Relaxed crystal structures

MgPtAl (Pnma), relaxed in r2SCAN:
{"group": "Pnma", "cell": {"a": 6.409, "b": 4.019, "c": 7.781}, "sites": [["Mg", "4c", 0.0341, 0.25, 0.1661], ["Pt", "4c", 0.2709, 0.25, 0.8633], ["Al", "4c", 0.147, 0.25, 0.5518]]}

MgPtAl (P4/nmm), relaxed in r2SCAN:
{"group": "P4/nmm", "origin": 2, "cell": {"a": 3.898, "c": 6.884}, "sites": [["Al", "2a", 0.75, 0.25, 0], ["Pt", "2c", 0.25, 0.25, 0.227], ["Mg", "2c", 0.25, 0.25, 0.6317]]}

Mg2Rh2Al (P4/mmm), relaxed in r2SCAN:
{"group": "P4/mmm", "cell": {"a": 3.041, "c": 16.63}, "sites": [["Rh", "1a", 0, 0, 0], ["Al", "2h", 0.5, 0.5, 0.0903], ["Rh", "2g", 0, 0, 0.1749], ["Mg", "2h", 0.5, 0.5, 0.2704], ["Mg", "2g", 0, 0, 0.4098], ["Rh", "1d", 0.5, 0.5, 0.5]]}

Mg2Rh2Al (Immm), relaxed in r2SCAN:
{"group": "Immm", "cell": {"a": 3.755, "b": 5.681, "c": 7.735}, "sites": [["Al", "2a", 0, 0, 0], ["Rh", "4h", 0, 0.2347, 0.5], ["Mg", "4j", 0.5, 0, 0.2985]]}
